Relaxed structures: CuAu(101) on Ca-ended CaTiO3(010) (orthorhombic perovskite structure)

The metal film is strained to fit the substrate, and the learned potential PET-MAD placed it. DFT then relaxed the substrate's upper half and the film's two nearest planes, with the rest of the film rigid.

The interface (28 Au, 24 Ca, 28 Cu, 72 O and 24 Ti atoms), relaxed in r2SCAN+rVV10:
176
Lattice="5.3505 0 0 0 16.304 0 0 0 34.2386" pbc="T T F"
O 1.509 1.164 5.5
O 1.167 3.881 5.5
O 1.509 6.599 5.5
O 1.167 9.316 5.5
O 1.509 12.033 5.5
O 1.167 14.751 5.5
Ti 0.101 0.081 5.876
Ti 2.575 2.798 5.876
Ti 0.101 5.515 5.876
Ti 2.575 8.232 5.876
Ti 0.101 10.95 5.876
Ti 2.575 13.667 5.876
O 4.143 1.426 6.039
O 3.884 4.143 6.039
O 4.143 6.861 6.039
O 3.884 9.578 6.039
O 4.143 12.295 6.039
O 3.884 15.012 6.039
Ca 2.77 0.173 7.539
Ca 5.256 2.89 7.539
Ca 2.77 5.608 7.539
Ca 5.256 8.325 7.539
Ca 2.77 11.042 7.539
Ca 5.256 13.76 7.539
O 2.238 2.638 7.677
O 0.438 5.356 7.677
O 2.238 8.073 7.677
O 0.438 10.79 7.677
O 2.238 13.508 7.677
O 0.438 16.225 7.677
O 4.225 1.592 9.255
O 3.802 4.309 9.255
O 4.225 7.027 9.255
O 3.802 9.744 9.255
O 4.225 12.461 9.255
O 3.802 15.179 9.255
Ti 2.691 2.648 9.607
Ti 5.336 5.365 9.607
Ti 2.691 8.082 9.607
Ti 5.336 10.8 9.607
Ti 2.691 13.517 9.607
Ti 5.336 16.234 9.607
O 1.546 1.175 9.913
O 1.13 3.892 9.913
O 1.546 6.61 9.913
O 1.13 9.327 9.913
O 1.546 12.044 9.913
O 1.13 14.761 9.913
O 4.937 0.103 11.477
Ca 0.046 2.489 11.477
O 3.089 2.82 11.477
Ca 2.629 5.206 11.477
O 4.937 5.537 11.477
Ca 0.046 7.923 11.477
O 3.089 8.255 11.477
Ca 2.629 10.641 11.477
O 4.937 10.972 11.477
Ca 0.046 13.358 11.477
O 3.089 13.689 11.477
Ca 2.629 16.075 11.477
O 1.561 1.146 13.081
O 1.116 3.87 13.091
O 1.563 6.568 13.101
O 1.117 9.268 13.094
O 1.563 11.995 13.083
O 1.115 14.721 13.079
Ti 0.003 0.003 13.399
Ti 2.674 2.714 13.4
Ti 5.348 5.441 13.378
Ti 2.678 8.17 13.382
Ti 0.014 10.891 13.41
Ti 2.673 13.6 13.402
O 4.231 1.586 13.683
O 3.806 4.303 13.689
O 4.233 7.012 13.698
O 3.783 9.72 13.702
O 4.243 12.445 13.688
O 3.789 15.171 13.679
Ca 2.707 0.234 15.261
O 2.275 2.649 15.278
Ca 5.319 2.938 15.258
O 0.392 5.359 15.329
Ca 2.712 5.64 15.257
O 2.286 8.032 15.334
Ca 5.308 8.383 15.277
O 0.407 10.75 15.28
Ca 2.724 11.108 15.286
O 2.281 13.488 15.267
Ca 5.326 13.823 15.264
O 0.403 16.211 15.266
O 4.264 1.633 16.893
O 3.767 4.357 16.943
O 4.28 12.487 16.897
O 3.763 15.212 16.885
O 4.256 7.056 16.987
O 3.787 9.752 16.964
Ti 5.349 5.392 17.214
Ti 2.663 8.127 17.215
Ti 2.703 13.561 17.242
Ti 5.339 16.255 17.242
Ti 2.684 2.653 17.252
Ti 0.018 10.863 17.262
O 1.588 1.112 17.464
O 1.083 3.855 17.51
O 1.13 9.287 17.502
O 1.614 11.989 17.459
O 1.093 14.702 17.475
O 1.564 6.581 17.555
Ca 5.326 7.934 18.943
Ca 5.29 2.451 18.954
Ca 2.692 5.143 18.952
Ca 2.759 10.67 18.965
Ca 5.332 13.366 18.989
Ca 2.71 16.049 18.974
O 4.966 0.123 19.052
O 3.026 2.812 19.072
O 5.03 11.03 19.081
O 3.076 13.714 19.059
O 4.968 5.547 19.203
O 3.039 8.295 19.22
Cu 5.103 5.438 21.11
Cu 2.96 8.141 21.131
Au 5.256 0.975 21.828
Au 3.747 3.322 21.848
Au 2.891 12.592 21.793
Au 1.398 14.936 21.83
Cu 1.121 3.317 21.905
Au 2.253 5.695 21.927
Au 4.372 10.241 21.875
Cu 1.67 10.279 21.926
Cu 4.095 14.943 21.922
Cu 2.588 0.988 21.953
Au 0.455 7.861 21.966
Cu 0.248 12.599 21.982
Au 3.936 6.674 23.998
Cu 4.243 2 24.109
Cu 2.751 4.334 24.145
Au 0.05 4.364 24.071
Au 2.376 8.946 24.059
Cu 3.454 11.314 24.11
Cu 1.928 13.627 24.119
Cu 0.402 15.97 24.127
Au 1.553 2.005 24.165
Cu 1.263 6.653 24.204
Cu 5.037 9.003 24.181
Au 0.781 11.293 24.183
Au 4.585 13.631 24.163
Au 3.068 15.958 24.159
Cu 1.983 0.603 26.38
Au 4.658 0.603 26.38
Cu 0.454 2.932 26.38
Au 3.129 2.932 26.38
Au 1.601 5.261 26.38
Cu 4.276 5.261 26.38
Au 0.072 7.59 26.38
Cu 2.747 7.59 26.38
Cu 1.218 9.919 26.38
Au 3.894 9.919 26.38
Au 2.365 12.249 26.38
Cu 5.04 12.248 26.38
Au 0.836 14.578 26.38
Cu 3.511 14.578 26.38
Au 0.811 1.519 28.596
Cu 3.486 1.519 28.596
Cu 1.958 3.848 28.596
Au 4.633 3.848 28.596
Cu 0.429 6.177 28.596
Au 3.104 6.177 28.596
Au 1.575 8.507 28.596
Cu 4.251 8.507 28.596
Au 0.047 10.836 28.596
Cu 2.722 10.836 28.596
Cu 1.193 13.165 28.596
Au 3.869 13.165 28.596
Au 2.34 15.494 28.596
Cu 5.015 15.494 28.596

The strained film alone (28 Au and 28 Cu atoms), relaxed in r2SCAN+rVV10:
56
Lattice="5.3505 0 0 0 16.304 0 0 0 34.2386" pbc="T T F"
Au 5.293 1.019 21.826
Au 3.763 3.347 21.826
Au 2.236 5.677 21.821
Au 0.705 8.006 21.826
Au 4.529 10.337 21.826
Au 2.999 12.665 21.826
Au 1.471 14.994 21.826
Cu 2.643 1.026 21.916
Cu 1.114 3.357 21.916
Cu 4.933 5.683 21.913
Cu 3.409 8.011 21.915
Cu 1.88 10.341 21.916
Cu 0.35 12.673 21.916
Cu 4.172 15.002 21.916
Cu 4.19 1.958 24.097
Cu 2.661 4.289 24.096
Cu 1.137 6.614 24.096
Cu 4.954 8.948 24.098
Cu 3.426 11.274 24.097
Cu 1.897 13.604 24.097
Cu 0.368 15.933 24.098
Au 1.514 1.958 24.157
Au 5.335 4.286 24.157
Au 3.811 6.617 24.161
Au 2.278 8.943 24.157
Au 0.75 11.274 24.157
Au 4.571 13.602 24.157
Au 3.042 15.932 24.157
Cu 1.983 0.603 26.38
Au 4.658 0.603 26.38
Cu 0.454 2.932 26.38
Au 3.129 2.932 26.38
Au 1.601 5.261 26.38
Cu 4.276 5.261 26.38
Au 0.072 7.59 26.38
Cu 2.747 7.59 26.38
Cu 1.218 9.919 26.38
Au 3.894 9.919 26.38
Au 2.365 12.249 26.38
Cu 5.04 12.248 26.38
Au 0.836 14.578 26.38
Cu 3.511 14.578 26.38
Au 0.811 1.519 28.596
Cu 3.486 1.519 28.596
Cu 1.958 3.848 28.596
Au 4.633 3.848 28.596
Cu 0.429 6.177 28.596
Au 3.104 6.177 28.596
Au 1.575 8.507 28.596
Cu 4.251 8.507 28.596
Au 0.047 10.836 28.596
Cu 2.722 10.836 28.596
Cu 1.193 13.165 28.596
Au 3.869 13.165 28.596
Au 2.34 15.494 28.596
Cu 5.015 15.494 28.596

The substrate's slab alone (24 Ca, 72 O and 24 Ti atoms), relaxed in r2SCAN+rVV10:
120
Lattice="5.3505 0 0 0 16.304 0 0 0 34.2386" pbc="T T F"
O 1.509 1.164 5.5
O 1.167 3.881 5.5
O 1.509 6.599 5.5
O 1.167 9.316 5.5
O 1.509 12.033 5.5
O 1.167 14.751 5.5
Ti 0.101 0.081 5.876
Ti 2.575 2.798 5.876
Ti 0.101 5.515 5.876
Ti 2.575 8.232 5.876
Ti 0.101 10.95 5.876
Ti 2.575 13.667 5.876
O 4.143 1.426 6.039
O 3.884 4.143 6.039
O 4.143 6.861 6.039
O 3.884 9.578 6.039
O 4.143 12.295 6.039
O 3.884 15.012 6.039
Ca 2.77 0.173 7.539
Ca 5.256 2.89 7.539
Ca 2.77 5.608 7.539
Ca 5.256 8.325 7.539
Ca 2.77 11.042 7.539
Ca 5.256 13.76 7.539
O 2.238 2.638 7.677
O 0.438 5.356 7.677
O 2.238 8.073 7.677
O 0.438 10.79 7.677
O 2.238 13.508 7.677
O 0.438 16.225 7.677
O 4.225 1.592 9.255
O 3.802 4.309 9.255
O 4.225 7.027 9.255
O 3.802 9.744 9.255
O 4.225 12.461 9.255
O 3.802 15.179 9.255
Ti 2.691 2.648 9.607
Ti 5.336 5.365 9.607
Ti 2.691 8.082 9.607
Ti 5.336 10.8 9.607
Ti 2.691 13.517 9.607
Ti 5.336 16.234 9.607
O 1.546 1.175 9.913
O 1.13 3.892 9.913
O 1.546 6.61 9.913
O 1.13 9.327 9.913
O 1.546 12.044 9.913
O 1.13 14.761 9.913
O 4.937 0.103 11.477
Ca 0.046 2.489 11.477
O 3.089 2.82 11.477
Ca 2.629 5.206 11.477
O 4.937 5.537 11.477
Ca 0.046 7.923 11.477
O 3.089 8.255 11.477
Ca 2.629 10.641 11.477
O 4.937 10.972 11.477
Ca 0.046 13.358 11.477
O 3.089 13.689 11.477
Ca 2.629 16.075 11.477
O 1.558 1.139 13.071
O 1.117 3.856 13.071
O 1.558 6.573 13.071
O 1.117 9.291 13.071
O 1.558 12.008 13.071
O 1.117 14.725 13.071
Ti 0.005 0.015 13.393
Ti 2.67 2.733 13.394
Ti 0.005 5.45 13.393
Ti 2.67 8.168 13.394
Ti 0.005 10.885 13.393
Ti 2.67 13.602 13.394
O 4.232 1.578 13.683
O 3.794 4.295 13.683
O 4.232 7.013 13.683
O 3.794 9.73 13.683
O 4.232 12.447 13.683
O 3.794 15.165 13.683
Ca 2.71 0.229 15.25
Ca 5.316 2.947 15.249
Ca 2.71 5.664 15.25
Ca 5.316 8.381 15.249
Ca 2.71 11.098 15.25
Ca 5.316 13.816 15.249
O 2.278 2.621 15.281
O 0.398 5.338 15.281
O 2.278 8.056 15.281
O 0.398 10.773 15.281
O 2.278 13.49 15.281
O 0.398 16.207 15.281
O 4.271 1.634 16.924
O 3.757 4.351 16.924
O 4.271 7.069 16.924
O 3.757 9.786 16.924
O 4.271 12.503 16.924
O 3.757 15.22 16.924
Ti 2.675 2.663 17.243
Ti 0.002 5.38 17.243
Ti 2.675 8.098 17.243
Ti 0.002 10.815 17.243
Ti 2.675 13.532 17.243
Ti 0.002 16.25 17.243
O 1.599 1.104 17.474
O 1.079 3.821 17.474
O 1.599 6.538 17.474
O 1.079 9.256 17.474
O 1.599 11.973 17.474
O 1.079 14.691 17.474
Ca 5.267 2.448 18.904
Ca 2.761 5.166 18.904
Ca 5.267 7.883 18.904
Ca 2.761 10.6 18.904
Ca 5.267 13.317 18.904
Ca 2.761 16.035 18.904
O 5.005 0.133 19.094
O 3.022 2.85 19.094
O 5.005 5.568 19.094
O 3.022 8.285 19.094
O 5.005 11.002 19.094
O 3.022 13.719 19.094

The strained film alone (28 Au and 28 Cu atoms), relaxed in r2SCAN+rVV10:
56
Lattice="5.3505 0 0 0 16.304 0 0 0 34.2386" pbc="T T F"
Au 4.022 0.974 21.196
Au 2.493 3.304 21.196
Au 0.964 5.633 21.196
Au 4.786 7.962 21.196
Au 3.257 10.291 21.196
Au 1.729 12.62 21.196
Au 0.2 14.949 21.196
Cu 1.366 0.981 21.273
Cu 5.188 3.31 21.273
Cu 3.659 5.639 21.273
Cu 2.131 7.968 21.273
Cu 0.602 10.297 21.273
Cu 4.424 12.626 21.273
Cu 2.895 14.956 21.273
Au 0.315 1.96 23.526
Cu 2.989 1.96 23.468
Cu 1.46 4.289 23.468
Au 4.136 4.29 23.526
Au 2.608 6.619 23.526
Cu 5.282 6.618 23.468
Au 1.079 8.948 23.526
Cu 3.753 8.947 23.468
Cu 2.225 11.277 23.468
Au 4.901 11.277 23.526
Cu 0.696 13.606 23.468
Au 3.372 13.606 23.526
Au 1.844 15.935 23.526
Cu 4.518 15.935 23.468
Cu 0.877 0.668 25.752
Au 3.553 0.668 25.752
Au 2.024 2.997 25.752
Cu 4.699 2.997 25.752
Au 0.495 5.326 25.752
Cu 3.171 5.326 25.752
Cu 1.642 7.655 25.752
Au 4.317 7.655 25.752
Cu 0.113 9.985 25.752
Au 2.788 9.985 25.752
Au 1.26 12.314 25.752
Cu 3.935 12.314 25.752
Cu 2.406 14.643 25.752
Au 5.081 14.643 25.752
Cu 2.381 1.584 27.968
Au 5.056 1.584 27.968
Cu 0.852 3.913 27.968
Au 3.527 3.913 27.968
Au 1.999 6.243 27.968
Cu 4.674 6.243 27.968
Au 0.47 8.572 27.968
Cu 3.145 8.572 27.968
Cu 1.617 10.901 27.968
Au 4.292 10.901 27.968
Cu 0.088 13.23 27.968
Au 2.763 13.23 27.968
Au 1.235 15.559 27.968
Cu 3.91 15.559 27.968
